Relaxed surfaces of NiPSe (Pbcn)

Miller indices refer to the conventional cell with roughly a = 13.6 Å, b = 5.6 Å, c = 5.6 Å. A slab's termination, or an adsorbate's site, needn't be the most stable one. Unless it was free, the lattice is the bulk crystal's, which may come from another functional.

A (100) slab (8 Ni, 8 P and 8 Se atoms), relaxed in r2SCAN:
24
Lattice="5.6304 0 0 0 5.5734 0 0 0 24.8824" pbc="T T F"
Se 2.898 0.691 7.007
Se 0.083 4.883 7.007
Ni 0.803 1.43 7.635
Ni 3.619 4.143 7.635
P 4.404 2.144 7.969
P 1.588 3.429 7.969
P 4.041 2.149 10.152
P 1.226 3.425 10.152
Ni 2.018 1.445 10.548
Ni 4.833 4.128 10.548
Se 5.543 0.692 11.121
Se 2.728 4.882 11.121
Se 2.728 2.095 13.761
Se 5.543 3.479 13.761
Ni 4.833 1.341 14.334
Ni 2.018 4.232 14.334
P 1.226 0.638 14.731
P 4.041 4.935 14.731
P 1.588 0.642 16.913
P 4.404 4.931 16.913
Ni 3.619 1.356 17.247
Ni 0.803 4.217 17.247
Se 0.083 2.096 17.875
Se 2.898 3.477 17.875

A (100) slab with CO2H added as an adsorbate (1 C, 1 H, 16 Ni, 2 O, 16 P and 16 Se atoms, net moment 1 μB), relaxed in r2SCAN with the first 24 atoms held:
52
Lattice="5.6304 5.5734 0 -5.6304 5.5734 0 0 0 24.8824" pbc="T T F"
Se 0.083 4.883 5.757
Se -2.732 6.264 5.757
Se 2.898 6.264 5.757
Se 0.083 10.456 5.757
Ni 0.803 1.43 6.386
Ni -2.012 4.143 6.386
Ni 3.619 4.143 6.386
Ni 0.803 7.004 6.386
P -1.227 2.144 6.72
P 1.588 3.429 6.72
P -1.227 7.718 6.72
P 1.588 9.003 6.72
P -1.59 2.149 8.902
P 1.225 3.425 8.902
P -1.59 7.722 8.902
P 1.225 8.998 8.902
Ni -0.797 4.128 9.298
Ni -3.612 7.019 9.298
Ni 2.018 7.019 9.298
Ni -0.797 9.702 9.298
Se -0.088 0.692 9.871
Se -2.903 4.882 9.871
Se 2.728 4.882 9.871
Se -0.088 6.265 9.871
Se -0.081 3.483 12.51
Se -2.885 7.672 12.496
Se -0.076 9.047 12.521
Se 2.72 7.663 12.56
Ni -0.791 1.348 13.072
Ni -3.61 4.236 13.108
Ni 2.028 4.235 13.078
Ni -0.788 6.915 13.127
P -1.582 4.93 13.491
P 4.05 4.942 13.457
P -4.398 6.228 13.468
P 1.229 6.195 13.541
P 4.436 4.966 15.629
P -4.018 6.237 15.644
P -1.236 4.932 15.663
P 1.602 6.254 15.738
Ni -1.986 6.932 15.949
Ni 3.638 6.948 16.035
Ni 0.829 9.815 15.951
Ni 0.793 4.283 16.307
Se 2.968 3.463 16.55
Se -2.729 3.494 16.637
Se 0.091 7.726 16.606
Se 0.109 2.063 16.731
C 0.48 4.791 18.234
O -0.589 5.209 18.577
H 2.249 4.265 18.67
O 1.472 4.637 19.121

A (100) slab with CO2H added as an adsorbate (1 C, 1 H, 16 Ni, 2 O, 16 P and 16 Se atoms, net moment 0.5 μB), relaxed in r2SCAN with the first 24 atoms held:
52
Lattice="5.6304 5.5734 0 -5.6304 5.5734 0 0 0 24.8824" pbc="T T F"
Se 0.083 4.883 5.757
Se -2.732 6.264 5.757
Se 2.898 6.264 5.757
Se 0.083 10.456 5.757
Ni 0.803 1.43 6.386
Ni -2.012 4.143 6.386
Ni 3.619 4.143 6.386
Ni 0.803 7.004 6.386
P -1.227 2.144 6.72
P 1.588 3.429 6.72
P -1.227 7.718 6.72
P 1.588 9.003 6.72
P -1.59 2.149 8.902
P 1.225 3.425 8.902
P -1.59 7.722 8.902
P 1.225 8.998 8.902
Ni -0.797 4.128 9.298
Ni -3.612 7.019 9.298
Ni 2.018 7.019 9.298
Ni -0.797 9.702 9.298
Se -0.088 0.692 9.871
Se -2.903 4.882 9.871
Se 2.728 4.882 9.871
Se -0.088 6.265 9.871
Se -0.065 3.481 12.496
Se -2.878 7.675 12.489
Se 2.749 7.675 12.492
Se -0.056 9.039 12.462
Ni -0.773 1.341 13.037
Ni -3.591 4.238 13.05
Ni 2.039 4.237 13.064
Ni -0.776 6.912 13.063
P 4.067 4.933 13.388
P -4.38 6.217 13.44
P -1.572 4.933 13.461
P 1.247 6.22 13.461
P 4.534 4.993 15.541
P -1.193 4.896 15.644
P -3.991 6.192 15.622
P 1.617 6.229 15.646
Ni 0.837 4.211 15.947
Ni -1.95 6.886 15.978
Ni 3.671 6.922 15.98
Ni 0.861 9.773 15.957
Se 2.945 3.442 16.341
Se 0.152 2.084 16.626
Se -2.687 3.461 16.633
Se 0.133 7.661 16.639
H 3.422 5.653 17.875
C 3.195 3.817 18.388
O 3.367 5.083 18.681
O -2.502 8.48 19.135

A (100) slab with CO2H added as an adsorbate (1 C, 1 H, 16 Ni, 2 O, 16 P and 16 Se atoms, net moment 1 μB), relaxed in r2SCAN with the first 24 atoms held:
52
Lattice="5.6304 5.5734 0 -5.6304 5.5734 0 0 0 24.8824" pbc="T T F"
Se 0.083 4.883 5.757
Se -2.732 6.264 5.757
Se 2.898 6.264 5.757
Se 0.083 10.456 5.757
Ni 0.803 1.43 6.386
Ni -2.012 4.143 6.386
Ni 3.619 4.143 6.386
Ni 0.803 7.004 6.386
P -1.227 2.144 6.72
P 1.588 3.429 6.72
P -1.227 7.718 6.72
P 1.588 9.003 6.72
P -1.59 2.149 8.902
P 1.225 3.425 8.902
P -1.59 7.722 8.902
P 1.225 8.998 8.902
Ni -0.797 4.128 9.298
Ni -3.612 7.019 9.298
Ni 2.018 7.019 9.298
Ni -0.797 9.702 9.298
Se -0.088 0.692 9.871
Se -2.903 4.882 9.871
Se 2.728 4.882 9.871
Se -0.088 6.265 9.871
Se -2.899 7.664 12.539
Se -0.088 9.045 12.543
Se -0.084 3.467 12.565
Se 2.722 7.659 12.554
Ni -0.801 1.338 13.133
Ni -3.616 4.223 13.134
Ni 2.018 4.228 13.119
Ni -0.8 6.91 13.137
P -1.589 4.927 13.516
P 4.043 4.929 13.514
P -4.409 6.211 13.512
P 1.223 6.207 13.526
P -1.263 4.943 15.696
P 4.417 4.941 15.691
P -4.039 6.235 15.69
P 1.624 6.262 15.706
Ni -2.007 6.949 15.98
Ni 0.823 9.804 16.005
Ni 3.647 6.936 16.07
Ni 0.798 4.281 16.277
Se 0.085 7.7 16.606
Se -2.722 3.492 16.686
Se 2.964 3.468 16.689
Se 0.103 2.042 16.751
O 0.459 4.722 18.178
O 2.262 6.056 18.437
C 1.269 5.459 18.85
H 0.986 5.533 19.917
